Relaxed structures from a DFT study of these cases:
- MoCl5 adsorbed on a full inhibitor layer of butanethiol (bound by BuSH → C4H9S* + ½ H2; 6.1 per nm²) on bare Cu(111)
- the reaction [C4H9S]* + MoCl5 → Cl* + [C4H9S]MoCl4 at a full inhibitor layer of butanethiol (bound by BuSH → C4H9S* + ½ H2; 6.1 per nm²) on bare Cu(111)
- MoCl5 adsorbed on a full inhibitor layer of butanethiol (bound by BuSH → C4H9S* + ½ H2; 6.1 per nm²), less one molecule per cell, on bare Cu(111)
- the reaction [C4H9S]* + MoCl5 → Cl* + [C4H9S]MoCl4 at a full inhibitor layer of butanethiol (bound by BuSH → C4H9S* + ½ H2; 6.1 per nm²), less one molecule per cell, on bare Cu(111)
- the reaction MoCl5 → MoCl5* (between the inhibitors) at a full inhibitor layer of butanethiol (bound by BuSH → C4H9S* + ½ H2; 6.1 per nm²), less one molecule per cell, on bare Cu(111)
- the reaction MoCl5 → MoCl4* + Cl* at a full inhibitor layer of butanethiol (bound by BuSH → C4H9S* + ½ H2; 6.1 per nm²), less one molecule per cell, on bare Cu(111)

They can include metastable forms and reference structures, such as a clean host or a free molecule. Learned potentials proposed many of the starting structures, and made any amorphous part.

A slab (C36Cu108H81S9), relaxed in r2SCAN+rVV10 with the first 54 atoms held:
234
Lattice="13.0813 0 0 -6.5407 11.3288 0 0 0 27.5" pbc="T T F"
Cu 2.907 0 6
Cu 7.267 0 6
Cu 11.628 0 6
Cu 0.727 1.259 6
Cu 5.087 1.259 6
Cu 9.448 1.259 6
Cu -1.454 2.518 6
Cu 2.907 2.518 6
Cu 7.267 2.518 6
Cu 0.727 3.776 6
Cu 5.087 3.776 6
Cu 9.448 3.776 6
Cu -1.454 5.035 6
Cu 2.907 5.035 6
Cu 7.267 5.035 6
Cu -3.634 6.294 6
Cu 0.727 6.294 6
Cu 5.087 6.294 6
Cu -1.454 7.553 6
Cu 2.907 7.553 6
Cu 7.267 7.553 6
Cu -3.634 8.811 6
Cu 0.727 8.811 6
Cu 5.087 8.811 6
Cu -5.814 10.07 6
Cu -1.453 10.07 6
Cu 2.907 10.07 6
Cu 1.454 0 8.055
Cu 5.814 0 8.055
Cu 10.174 0 8.055
Cu -0.727 1.259 8.055
Cu 3.634 1.259 8.055
Cu 7.994 1.259 8.055
Cu 1.454 2.518 8.055
Cu 5.814 2.518 8.055
Cu 10.174 2.518 8.055
Cu -0.727 3.776 8.055
Cu 3.634 3.776 8.055
Cu 7.994 3.776 8.055
Cu -2.907 5.035 8.055
Cu 1.454 5.035 8.055
Cu 5.814 5.035 8.055
Cu -0.727 6.294 8.055
Cu 3.634 6.294 8.055
Cu 7.994 6.294 8.055
Cu -2.907 7.553 8.055
Cu 1.454 7.553 8.055
Cu 5.814 7.553 8.055
Cu -5.087 8.811 8.055
Cu -0.727 8.811 8.055
Cu 3.634 8.811 8.055
Cu -2.907 10.07 8.055
Cu 1.454 10.07 8.055
Cu 5.814 10.07 8.055
Cu 2.158 1.249 10.129
Cu 6.528 1.241 10.13
Cu 10.889 1.247 10.13
Cu -0.001 2.531 10.104
Cu 4.351 2.51 10.082
Cu 8.724 2.518 10.094
Cu 6.546 3.748 10.086
Cu 2.169 3.767 10.139
Cu 10.884 3.759 10.112
Cu -0.011 5.027 10.097
Cu 4.336 5.015 10.079
Cu 8.705 5.034 10.09
Cu -2.19 6.305 10.105
Cu 2.165 6.289 10.121
Cu 6.529 6.286 10.111
Cu 0.001 7.524 10.103
Cu 4.354 7.533 10.092
Cu 8.717 7.531 10.096
Cu -2.193 8.805 10.129
Cu 2.166 8.808 10.137
Cu 6.524 8.805 10.132
Cu -4.368 10.064 10.092
Cu -0.001 10.062 10.094
Cu 4.357 10.063 10.108
Cu -2.185 11.31 10.091
Cu 2.186 11.308 10.106
Cu 6.538 11.316 10.098
Cu 0.705 1.286 12.144
Cu 5.074 1.256 12.14
Cu 7.277 2.54 12.142
Cu 5.145 3.723 12.09
Cu -1.469 5.043 12.091
Cu 7.245 5.011 12.122
Cu 5.083 6.28 12.131
Cu 2.884 7.514 12.138
Cu 7.259 7.479 12.142
Cu -3.642 8.79 12.141
Cu -5.821 10.128 12.144
Cu -1.46 10.117 12.135
Cu -3.643 11.268 12.126
Cu 0.726 11.254 12.14
Cu 5.084 11.27 12.138
Cu 9.444 1.271 12.15
Cu -1.48 2.601 12.151
Cu 2.898 2.578 12.151
Cu 0.737 3.788 12.208
Cu 9.437 3.791 12.171
Cu 2.912 5.057 12.166
Cu -3.592 6.307 12.168
Cu 0.73 6.291 12.206
Cu -1.454 7.499 12.159
Cu 0.714 8.782 12.155
Cu 5.093 8.774 12.162
Cu 2.906 10.099 12.181
S 3.497 1.244 13.889
S 7.888 1.195 13.905
S 12.197 1.289 13.891
S 4.583 4.912 13.897
S -0.853 8.857 13.915
S 7.909 8.87 13.895
S 8.814 5.108 13.956
S 3.649 8.868 13.955
S 0.326 5.047 14.074
H 6.324 6.245 14.943
H 0.947 2.261 15.118
H 10.655 3.972 15.068
H 9.8 1.796 15.246
H 5.33 2.145 15.163
H 2.244 6.048 15.167
H 0.916 9.842 15.215
H -3.549 10.078 15.187
H 9.463 0.066 15.314
H 5.236 0.379 15.299
H 0.879 0.502 15.319
C 4.653 1.303 15.329
C 0.284 1.418 15.32
H 2.27 4.289 15.295
C 5.375 5.827 15.289
H 0.987 8.073 15.262
H -3.287 8.33 15.28
C 0.321 8.934 15.345
C -4.043 9.114 15.339
H 4.987 10.36 15.286
C 9.008 1.057 15.369
C 9.789 4.538 15.423
C 1.629 5.17 15.384
H 5.6 8.707 15.362
C 4.696 9.314 15.419
H 4.683 6.644 15.504
H -2.062 6.241 15.753
H 9.118 3.866 15.964
H 6.332 4.188 16.293
C -2.864 5.715 16.282
H -3.7 6.417 16.378
C 5.554 4.932 16.501
C 3.859 1.449 16.612
C -0.498 1.599 16.607
H 7.695 2.219 16.611
H 3.302 2.393 16.583
H -1.06 2.539 16.554
C -0.459 8.934 16.647
C -4.824 9.058 16.637
H 7.445 0.494 16.729
H 3.104 0.656 16.668
H 11.833 0.806 16.693
C 8.225 1.26 16.652
H 4.627 4.376 16.68
H -1.08 8.032 16.695
H 3.558 8.044 16.725
H 7.681 8.125 16.671
C 3.928 9.078 16.704
H 3.032 9.706 16.723
H -1.157 9.779 16.653
H -5.561 9.87 16.662
C 0.995 5.256 16.757
H 0.364 6.15 16.819
H 0.327 4.401 16.902
H -1.778 4.392 17.593
H 6.89 6.206 17.606
C -2.413 5.28 17.679
C 5.907 5.741 17.745
H 2.724 6.12 17.71
C 0.393 1.594 17.845
H 9.839 2.046 17.835
H 5.485 2.206 17.8
H 1.142 2.389 17.76
H 2.654 4.374 17.797
H 5.19 6.562 17.845
H -3.207 8.311 17.844
H 1.048 9.908 17.835
H -3.323 10.055 17.82
H 9.718 0.304 17.871
H 5.306 0.468 17.867
H 0.957 0.655 17.878
C 9.12 1.221 17.887
C 4.739 1.407 17.857
C 2.039 5.278 17.87
H 1.146 8.164 17.86
H 5.665 8.706 17.913
C 0.437 9 17.879
C -3.924 9.139 17.867
C 4.77 9.334 17.95
H 5.134 10.368 17.941
H -1.778 6.056 18.12
H 8.808 4.269 18.174
C 9.501 4.991 18.613
H 8.934 5.904 18.816
H 6.589 4.072 18.955
C 5.896 4.914 19.022
C 3.941 1.537 19.147
C -0.398 1.764 19.136
H -0.968 2.697 19.127
C 8.337 1.295 19.191
H 7.744 2.212 19.243
H 3.372 2.471 19.166
H 4.899 4.504 19.209
C -0.354 8.982 19.18
C -4.708 9.106 19.172
C 4.005 9.065 19.239
H -1.039 9.833 19.236
H -5.404 9.948 19.237
H 7.644 0.454 19.283
H 3.224 0.717 19.252
H 11.968 0.948 19.27
C 1.42 5.364 19.258
H 3.656 8.028 19.277
H -0.959 8.074 19.26
H 7.783 8.189 19.252
H 3.124 9.708 19.318
H 0.758 4.514 19.442
H 0.824 6.274 19.367
H 9.836 4.585 19.57
H 6.183 5.51 19.891
H 4.593 1.527 20.024
H 0.259 1.782 20.009
H 2.183 5.369 20.039
H -4.045 9.152 20.039
H 9.001 1.28 20.057
H 0.304 9.023 20.051
H 4.628 9.24 20.118

A slab (C32ClCu108H72S8), relaxed in r2SCAN+rVV10 with the first 54 atoms held:
221
Lattice="13.0813 0 0 -6.5407 11.3288 0 0 0 32.5" pbc="T T F"
Cu 2.907 0 6
Cu 7.267 0 6
Cu 11.628 0 6
Cu 0.727 1.259 6
Cu 5.087 1.259 6
Cu 9.448 1.259 6
Cu -1.454 2.518 6
Cu 2.907 2.518 6
Cu 7.267 2.518 6
Cu 0.727 3.776 6
Cu 5.087 3.776 6
Cu 9.448 3.776 6
Cu -1.454 5.035 6
Cu 2.907 5.035 6
Cu 7.267 5.035 6
Cu -3.634 6.294 6
Cu 0.727 6.294 6
Cu 5.087 6.294 6
Cu -1.454 7.553 6
Cu 2.907 7.553 6
Cu 7.267 7.553 6
Cu -3.634 8.811 6
Cu 0.727 8.811 6
Cu 5.087 8.811 6
Cu -5.814 10.07 6
Cu -1.453 10.07 6
Cu 2.907 10.07 6
Cu 1.454 0 8.056
Cu 5.814 0 8.056
Cu 10.174 0 8.056
Cu -0.727 1.259 8.056
Cu 3.634 1.259 8.056
Cu 7.994 1.259 8.056
Cu 1.454 2.518 8.056
Cu 5.814 2.518 8.056
Cu 10.174 2.518 8.056
Cu -0.727 3.776 8.056
Cu 3.634 3.776 8.056
Cu 7.994 3.776 8.056
Cu -2.907 5.035 8.056
Cu 1.454 5.035 8.056
Cu 5.814 5.035 8.056
Cu -0.727 6.294 8.056
Cu 3.634 6.294 8.056
Cu 7.994 6.294 8.056
Cu -2.907 7.553 8.056
Cu 1.454 7.553 8.056
Cu 5.814 7.553 8.056
Cu -5.087 8.811 8.056
Cu -0.727 8.811 8.056
Cu 3.634 8.811 8.056
Cu -2.907 10.07 8.056
Cu 1.454 10.07 8.056
Cu 5.814 10.07 8.056
Cu 2.157 1.244 10.133
Cu 6.52 1.236 10.116
Cu 10.892 1.246 10.13
Cu -0.001 2.522 10.098
Cu 4.358 2.515 10.093
Cu 8.723 2.513 10.089
Cu 2.172 3.753 10.12
Cu 6.541 3.765 10.092
Cu 10.895 3.756 10.114
Cu -0.009 5.029 10.089
Cu 4.339 5.016 10.086
Cu 8.706 5.027 10.094
Cu -2.188 6.312 10.125
Cu 2.16 6.29 10.122
Cu 6.531 6.282 10.122
Cu 0 7.53 10.125
Cu 4.358 7.52 10.089
Cu 8.712 7.527 10.089
Cu -2.195 8.801 10.111
Cu 2.174 8.804 10.125
Cu 6.519 8.8 10.129
Cu -4.365 10.061 10.093
Cu 0.005 10.065 10.12
Cu 4.356 10.066 10.097
Cu -2.192 11.317 10.08
Cu 2.178 11.317 10.115
Cu 6.541 11.31 10.093
Cu 5.063 1.243 12.142
Cu 7.251 2.53 12.086
Cu 5.141 3.725 12.129
Cu 9.455 3.765 12.139
Cu 2.914 5.018 12.13
Cu -1.466 5.054 12.09
Cu -3.624 6.287 12.148
Cu 2.905 7.46 12.137
Cu 7.242 7.479 12.143
Cu -3.658 8.773 12.132
Cu 5.058 8.77 12.147
Cu -5.827 10.101 12.137
Cu -1.505 10.096 12.091
Cu 2.912 10.128 12.146
Cu -3.66 11.257 12.139
Cu 5.103 11.255 12.137
Cu 0.696 1.265 12.153
Cu 9.476 1.278 12.159
Cu -1.45 2.591 12.163
Cu 2.902 2.556 12.153
Cu 0.746 3.762 12.172
Cu 7.282 5.005 12.162
Cu 0.727 6.276 12.22
Cu 5.09 6.267 12.159
Cu -1.47 7.54 12.204
Cu 0.774 8.788 12.158
Cu 0.699 11.293 12.192
S 3.498 1.195 13.902
S 8.037 1.21 13.915
S 12.096 1.223 13.922
S 3.433 8.799 13.897
S 7.894 8.788 13.891
S -0.65 8.855 13.906
S 0.287 4.944 14.035
S 4.726 4.942 13.961
Cl 8.961 5.029 14.102
H 6.629 6.104 14.929
H 2.28 4.073 15.089
H 5.47 8.38 15.138
H 5.276 0.187 15.183
H 9.838 0.247 15.172
H 0.839 0.296 15.196
H 5.368 1.961 15.206
H 0.89 2.067 15.179
H 2.208 5.829 15.206
H -3.389 7.865 15.202
H -3.381 9.643 15.229
C 4.697 1.105 15.309
C 0.237 1.201 15.31
C 1.621 4.914 15.319
C 5.749 5.612 15.345
C -4.012 8.755 15.321
C 4.584 8.984 15.331
H 4.894 10.033 15.338
C 8.771 0.351 15.377
H 0.874 7.728 15.374
H 1.779 10.685 15.393
H -0.781 7.106 15.54
C -0.175 8.013 15.486
H 5.11 6.366 15.807
H 6.777 3.81 15.905
C 6.123 4.558 16.366
H 3.535 7.541 16.523
H 3.215 0.299 16.638
C 3.924 1.135 16.613
C -0.503 1.238 16.635
H 3.314 2.046 16.643
H 9.051 2.077 16.622
H 7.629 7.845 16.61
C 3.872 8.582 16.609
C -4.809 8.73 16.611
H -5.482 9.596 16.639
H 0.226 9.815 16.588
H 11.869 0.405 16.673
C 8.522 1.118 16.661
H -1.107 2.153 16.689
H 5.217 4.04 16.704
C 1.04 4.797 16.714
C -0.393 8.916 16.684
H 2.964 9.18 16.725
H -1.432 9.26 16.697
H 7.456 1.35 16.754
H 0.442 3.883 16.793
H 0.355 5.628 16.903
H 7.759 5.658 17.218
H 2.803 3.938 17.604
C 6.823 5.204 17.561
H 2.768 5.685 17.635
H 5.649 8.111 17.721
H 10.036 0.052 17.757
H 1.013 0.229 17.782
H 5.435 0.173 17.805
C 4.827 1.083 17.84
C 0.431 1.156 17.838
H 5.53 1.921 17.803
H 1.163 1.969 17.792
C 2.142 4.796 17.772
H -3.249 7.867 17.816
C 4.758 8.734 17.84
C 8.978 0.307 17.873
H 6.198 6.023 17.937
C -3.933 8.722 17.859
H -3.303 9.619 17.862
H 5.124 9.765 17.899
H 1.899 10.682 17.876
H 0.973 7.869 17.979
C -0.071 8.205 17.997
H -0.681 7.297 18.068
H 7.737 3.408 18.332
C 7.111 4.226 18.687
C 4.043 1.132 19.146
H 6.186 3.791 19.078
H 3.698 7.324 19.103
C 4.037 8.364 19.129
C -4.751 8.667 19.143
H 3.339 0.298 19.215
C 8.768 1.004 19.208
C -0.321 1.212 19.161
H -0.9 2.136 19.242
H 3.463 2.056 19.22
C 1.6 4.761 19.194
H 7.728 7.756 19.183
C -0.316 9.072 19.227
H -5.436 9.517 19.208
H 0.291 9.98 19.203
H 12.057 0.379 19.252
H 9.331 1.939 19.259
H 3.156 8.993 19.282
H -1.363 9.379 19.287
H 7.714 1.243 19.369
H 0.995 3.866 19.361
H 0.967 5.629 19.392
H 7.628 4.709 19.519
H 2.406 4.76 19.931
H 9.099 0.374 20.037
H 4.706 1.082 20.012
H 0.36 1.167 20.013
H 4.687 8.479 19.999
H -4.111 8.685 20.027
H -0.072 8.534 20.145

A slab (C32Cl5Cu108H72MoS8, net moment 1.8 μB), relaxed in r2SCAN+rVV10 with the first 54 atoms held:
226
Lattice="13.0813 0 0 -6.5407 11.3288 0 0 0 30" pbc="T T F"
Cu 2.907 0 6
Cu 7.267 0 6
Cu 11.628 0 6
Cu 0.727 1.259 6
Cu 5.087 1.259 6
Cu 9.448 1.259 6
Cu -1.454 2.518 6
Cu 2.907 2.518 6
Cu 7.267 2.518 6
Cu 0.727 3.776 6
Cu 5.087 3.776 6
Cu 9.448 3.776 6
Cu -1.454 5.035 6
Cu 2.907 5.035 6
Cu 7.267 5.035 6
Cu -3.634 6.294 6
Cu 0.727 6.294 6
Cu 5.087 6.294 6
Cu -1.454 7.553 6
Cu 2.907 7.553 6
Cu 7.267 7.553 6
Cu -3.634 8.811 6
Cu 0.727 8.811 6
Cu 5.087 8.811 6
Cu -5.814 10.07 6
Cu -1.453 10.07 6
Cu 2.907 10.07 6
Cu 1.454 0 8.056
Cu 5.814 0 8.056
Cu 10.174 0 8.056
Cu -0.727 1.259 8.056
Cu 3.634 1.259 8.056
Cu 7.994 1.259 8.056
Cu 1.454 2.518 8.056
Cu 5.814 2.518 8.056
Cu 10.174 2.518 8.056
Cu -0.727 3.776 8.056
Cu 3.634 3.776 8.056
Cu 7.994 3.776 8.056
Cu -2.907 5.035 8.056
Cu 1.454 5.035 8.056
Cu 5.814 5.035 8.056
Cu -0.727 6.294 8.056
Cu 3.634 6.294 8.056
Cu 7.994 6.294 8.056
Cu -2.907 7.553 8.056
Cu 1.454 7.553 8.056
Cu 5.814 7.553 8.056
Cu -5.087 8.811 8.056
Cu -0.727 8.811 8.056
Cu 3.634 8.811 8.056
Cu -2.907 10.07 8.056
Cu 1.454 10.07 8.056
Cu 5.814 10.07 8.056
Cu 2.171 1.244 10.137
Cu 6.528 1.238 10.13
Cu 10.891 1.237 10.138
Cu -0.011 2.494 10.075
Cu 4.36 2.519 10.111
Cu 8.72 2.51 10.102
Cu 2.184 3.743 10.091
Cu 6.53 3.74 10.1
Cu 10.892 3.749 10.105
Cu -0.041 5.017 10.091
Cu 4.362 5.023 10.099
Cu 8.721 5.02 10.107
Cu -2.186 6.298 10.101
Cu 2.181 6.298 10.087
Cu 6.523 6.302 10.11
Cu -0.016 7.54 10.081
Cu 4.359 7.523 10.131
Cu 8.717 7.53 10.095
Cu -2.199 8.798 10.149
Cu 2.165 8.796 10.119
Cu 6.533 8.802 10.137
Cu -4.36 10.063 10.101
Cu -0.002 10.058 10.1
Cu 4.36 10.051 10.116
Cu -2.179 11.312 10.094
Cu 2.178 11.307 10.092
Cu 6.543 11.304 10.112
Cu 5.094 1.273 12.145
Cu -1.436 2.556 12.145
Cu 0.723 3.794 12.08
Cu 2.874 5.034 12.075
Cu 7.281 5.019 12.071
Cu -3.613 6.314 12.145
Cu 0.72 6.251 12.074
Cu 0.717 8.759 12.149
Cu -1.459 10.119 12.147
Cu 2.876 10.084 12.123
Cu -3.624 11.27 12.144
Cu 0.72 11.252 12.144
Cu 9.46 1.235 12.15
Cu 0.742 1.282 12.155
Cu 2.884 2.603 12.182
Cu 7.265 2.562 12.15
Cu 9.45 3.723 12.169
Cu 5.094 3.766 12.188
Cu -1.445 5.036 12.158
Cu 5.091 6.267 12.221
Cu -1.439 7.502 12.188
Cu 2.861 7.468 12.177
Cu 7.294 7.465 12.165
Cu -3.647 8.791 12.176
Cu 5.145 8.758 12.169
Cu -5.786 10.117 12.163
Cu 5.087 11.236 12.165
S 3.651 8.726 13.848
S 7.932 1.248 13.879
S 12.324 1.209 13.891
S 3.574 1.26 13.872
S 10.126 4.959 13.947
S 7.774 8.786 13.946
S -0.766 8.899 13.925
S 5.147 4.966 14.097
H 1.008 4.003 14.496
H 7.325 4.066 14.631
H 1.814 5.564 14.585
H 7.355 5.835 14.561
H -1.12 3.696 14.82
H -0.605 6.308 14.791
C 6.795 4.973 14.936
H 1.151 9.74 15.128
C -1.698 4.52 15.237
C 1.47 4.717 15.193
H -3.521 7.816 15.239
H -3.399 9.585 15.188
H 9.74 0.541 15.299
H 5.4 0.586 15.271
H 1.067 1.948 15.268
H 5.165 2.349 15.281
H 9.578 2.305 15.26
H 4.939 7.371 15.329
H 0.985 7.981 15.292
C -4.084 8.748 15.345
C 0.447 8.931 15.336
H 0.848 0.196 15.361
C 0.329 1.156 15.402
C 4.66 1.383 15.37
C 9.029 1.367 15.371
C 4.074 8.013 15.503
H 2.357 4.237 15.61
C -0.82 5.679 15.661
H 3.231 7.382 15.795
H -2.281 4.143 16.082
H 5.225 9.68 16.186
C 0.493 5.179 16.261
C 6.693 5.041 16.447
H -1.366 6.299 16.377
C 4.359 9.096 16.52
C 3.853 1.275 16.647
C 8.211 1.319 16.645
H 7.462 2.119 16.639
H -1.137 2.216 16.557
H 8.651 5.911 16.63
H 3.51 9.788 16.579
H 3.321 0.316 16.668
H 7.653 0.377 16.684
C -0.484 1.346 16.668
H 3.09 2.059 16.667
H 8.629 4.168 16.744
H -1.069 8.36 16.741
C -4.799 8.837 16.681
C -0.277 9.109 16.655
H -5.352 9.783 16.743
H -0.779 10.084 16.667
H 11.938 0.486 16.819
H 6.128 4.185 16.833
H 6.128 5.928 16.754
H 7.536 8.039 16.758
H 0.95 5.97 16.859
H 0.297 4.378 16.981
C 8.092 5.07 17.06
H 1.1 2.371 17.707
H -3.025 9.485 17.717
H 5.567 0.697 17.824
H 9.878 0.683 17.845
H -3.327 7.764 17.829
H 5.46 7.794 17.839
H 1.147 8.011 17.848
H 1.447 9.74 17.795
C 4.735 1.407 17.887
C 9.092 1.444 17.886
C 0.398 1.551 17.899
H 5.182 2.407 17.903
H 9.61 2.41 17.867
C 4.622 8.496 17.9
C -3.82 8.743 17.85
C 0.651 8.988 17.862
H 1.014 0.659 18.065
Cl 3.339 4.815 18.073
H 3.755 7.903 18.204
C 8.075 5.166 18.576
H 5.762 10.179 18.652
H 7.534 6.053 18.909
C 4.914 9.556 18.949
H -0.974 2.806 19.008
H 7.565 4.312 19.023
H 9.087 5.211 18.986
C -0.417 1.875 19.144
H 4.05 10.209 19.098
H 3.573 0.159 19.229
C 3.961 1.18 19.176
C 8.309 1.303 19.184
H 3.114 1.864 19.248
H 7.504 2.038 19.246
C -4.492 8.954 19.2
C -0.109 9.141 19.173
H -0.614 10.11 19.228
H 7.858 0.312 19.264
H -0.864 8.358 19.27
H -4.932 9.952 19.268
H 11.95 1.081 19.37
H 7.788 8.231 19.366
Cl 0.571 5.562 19.688
H 5.151 9.102 19.912
H 8.956 1.446 20.05
H 0.227 2.015 20.012
H -3.776 8.851 20.016
H 0.559 9.052 20.029
H 4.59 1.35 20.051
Mo 2.864 5.241 20.269
Cl 5.155 4.934 20.745
Cl 2.944 7.356 21.055
Cl 2.296 3.558 21.647

A slab (C32Cl5Cu108H72MoS8, net moment 1.8 μB), relaxed in r2SCAN+rVV10 with the first 54 atoms held:
226
Lattice="13.0813 0 0 -6.5407 11.3288 0 0 0 30" pbc="T T F"
Cu 2.907 0 6
Cu 7.267 0 6
Cu 11.628 0 6
Cu 0.727 1.259 6
Cu 5.087 1.259 6
Cu 9.448 1.259 6
Cu -1.454 2.518 6
Cu 2.907 2.518 6
Cu 7.267 2.518 6
Cu 0.727 3.776 6
Cu 5.087 3.776 6
Cu 9.448 3.776 6
Cu -1.454 5.035 6
Cu 2.907 5.035 6
Cu 7.267 5.035 6
Cu -3.634 6.294 6
Cu 0.727 6.294 6
Cu 5.087 6.294 6
Cu -1.454 7.553 6
Cu 2.907 7.553 6
Cu 7.267 7.553 6
Cu -3.634 8.811 6
Cu 0.727 8.811 6
Cu 5.087 8.811 6
Cu -5.814 10.07 6
Cu -1.453 10.07 6
Cu 2.907 10.07 6
Cu 1.454 0 8.056
Cu 5.814 0 8.056
Cu 10.174 0 8.056
Cu -0.727 1.259 8.056
Cu 3.634 1.259 8.056
Cu 7.994 1.259 8.056
Cu 1.454 2.518 8.056
Cu 5.814 2.518 8.056
Cu 10.174 2.518 8.056
Cu -0.727 3.776 8.056
Cu 3.634 3.776 8.056
Cu 7.994 3.776 8.056
Cu -2.907 5.035 8.056
Cu 1.454 5.035 8.056
Cu 5.814 5.035 8.056
Cu -0.727 6.294 8.056
Cu 3.634 6.294 8.056
Cu 7.994 6.294 8.056
Cu -2.907 7.553 8.056
Cu 1.454 7.553 8.056
Cu 5.814 7.553 8.056
Cu -5.087 8.811 8.056
Cu -0.727 8.811 8.056
Cu 3.634 8.811 8.056
Cu -2.907 10.07 8.056
Cu 1.454 10.07 8.056
Cu 5.814 10.07 8.056
Cu 6.524 1.244 10.142
Cu 2.179 1.252 10.132
Cu 10.884 1.251 10.123
Cu -0.012 2.504 10.083
Cu 4.367 2.524 10.11
Cu 8.713 2.518 10.093
Cu 2.192 3.748 10.091
Cu 6.538 3.75 10.1
Cu 10.884 3.763 10.083
Cu -0.027 5.027 10.079
Cu 4.369 5.03 10.103
Cu 8.708 5.034 10.132
Cu -2.193 6.302 10.1
Cu 2.19 6.306 10.091
Cu 6.531 6.305 10.101
Cu -0.013 7.545 10.082
Cu 4.365 7.534 10.119
Cu 8.721 7.538 10.103
Cu -2.193 8.803 10.144
Cu 2.17 8.801 10.135
Cu 6.532 8.815 10.136
Cu -4.359 10.075 10.105
Cu 0.004 10.064 10.104
Cu 4.365 10.075 10.102
Cu -6.537 11.321 10.113
Cu -2.175 11.31 10.097
Cu 2.178 11.312 10.093
Cu 9.441 1.256 12.132
Cu -1.473 2.573 12.116
Cu 0.745 3.79 12.075
Cu -1.418 5.019 12.106
Cu 2.891 5.03 12.089
Cu 7.25 5.025 12.122
Cu 0.745 6.25 12.076
Cu 7.268 7.484 12.143
Cu 2.899 10.103 12.13
Cu -3.605 11.278 12.15
Cu 0.784 1.298 12.153
Cu 5.068 1.265 12.165
Cu 2.915 2.609 12.189
Cu 7.264 2.554 12.163
Cu 9.429 3.74 12.151
Cu 5.106 3.752 12.177
Cu -3.636 6.316 12.184
Cu 5.095 6.303 12.191
Cu -1.438 7.473 12.164
Cu 2.883 7.459 12.194
Cu -3.627 8.802 12.159
Cu 0.73 8.759 12.16
Cu 5.098 8.8 12.154
Cu -5.808 10.136 12.159
Cu -1.44 10.112 12.154
Cu 0.729 11.261 12.157
Cu 5.072 11.29 12.161
S -0.686 1.217 13.843
S 3.433 1.264 13.94
S 7.958 1.25 13.908
S -2.794 5.03 13.904
S -0.795 8.821 13.904
S 3.6 8.772 13.884
S 7.911 8.782 13.888
S 5.373 5.009 14.036
H 0.067 5.892 14.379
H 0.018 4.149 14.621
H 7.487 4.143 14.855
H 7.456 5.916 14.883
H 9.873 0.481 15.145
H 5.284 2.235 15.132
C 6.882 5.016 15.117
C -0.205 5.11 15.107
H 5.342 0.461 15.173
H 9.757 2.254 15.16
C 4.693 1.331 15.302
C 9.196 1.325 15.294
H 2.432 5.987 15.307
H 4.905 7.398 15.336
H -3.438 7.88 15.288
H 0.939 7.982 15.344
H 5.497 9.067 15.325
H -3.431 9.653 15.293
H 0.958 9.751 15.256
H -5.78 11.296 15.277
C -1.685 5.2 15.397
C 4.604 8.446 15.409
C -4.066 8.767 15.384
C 0.315 8.877 15.391
C -0.131 0.563 15.48
H 2.393 4.245 15.517
H -1.953 6.161 15.839
H 5.608 11.235 15.83
C 2.143 5.193 16.006
H 0.959 2.301 16.082
H -2.019 4.422 16.086
C 0.661 5.266 16.352
C 0.134 1.685 16.458
H -0.745 2.336 16.523
C 8.481 1.262 16.626
C 6.463 4.983 16.575
H 3.357 9.735 16.6
H -1.14 9.84 16.639
H 7.894 0.337 16.678
H 3.351 0.464 16.734
C 4.008 1.338 16.655
H 7.759 2.082 16.694
H 3.364 2.221 16.738
H 7.559 7.878 16.693
H 2.973 8.029 16.74
H -1.18 8.088 16.728
C 3.805 8.735 16.664
C -4.881 8.767 16.661
C -0.504 8.947 16.664
H -5.554 9.63 16.67
H 5.838 4.1 16.756
H 5.828 5.849 16.795
H 0.427 6.212 16.848
H 2.767 5.286 16.899
H 0.4 4.498 17.084
H 8.313 4.122 17.286
H 8.284 5.862 17.338
C 7.665 4.976 17.516
H 5.665 0.446 17.698
H 10.18 0.515 17.718
H 5.674 2.192 17.722
H 1.33 0.482 17.792
C 5.015 1.321 17.803
C 9.441 1.322 17.811
H 10.006 2.262 17.791
H -3.336 9.688 17.841
H 1.117 9.781 17.821
C 0.469 1.158 17.851
H 5.173 7.674 17.949
H -3.331 7.935 17.915
C 4.673 8.65 17.918
C -3.99 8.809 17.9
C 0.381 8.974 17.909
H 5.474 9.395 17.851
H 0.954 8.043 17.96
H 12.71 0.558 18.221
H 1.608 2.89 18.483
Cl -2.095 5.554 18.706
C 0.755 2.295 18.818
H -0.105 2.963 18.885
C 7.25 4.929 18.98
C 8.701 1.201 19.138
H 8.096 0.291 19.171
C 4.348 1.313 19.17
H 6.661 4.033 19.195
H 6.63 5.791 19.24
C -4.797 8.854 19.189
C 3.876 8.858 19.198
C -0.429 9.13 19.186
H -5.458 9.725 19.217
H 3.377 9.83 19.198
H -0.967 10.08 19.206
H 3.668 0.463 19.275
H 8.033 2.052 19.285
H 3.767 2.222 19.329
H 7.666 7.959 19.292
H 3.107 8.09 19.316
H -1.163 8.327 19.273
H 8.125 4.931 19.632
H 0.973 1.931 19.823
H 5.088 1.247 19.97
H 9.393 1.179 19.979
Cl 0.912 5.786 19.962
H 4.524 8.817 20.075
H -4.141 8.896 20.058
H 0.213 9.089 20.068
Mo -1.109 5.363 20.932
Cl 11.069 3.292 21.049
Cl -2.404 7.071 21.619
Cl -0.11 5.13 23.008
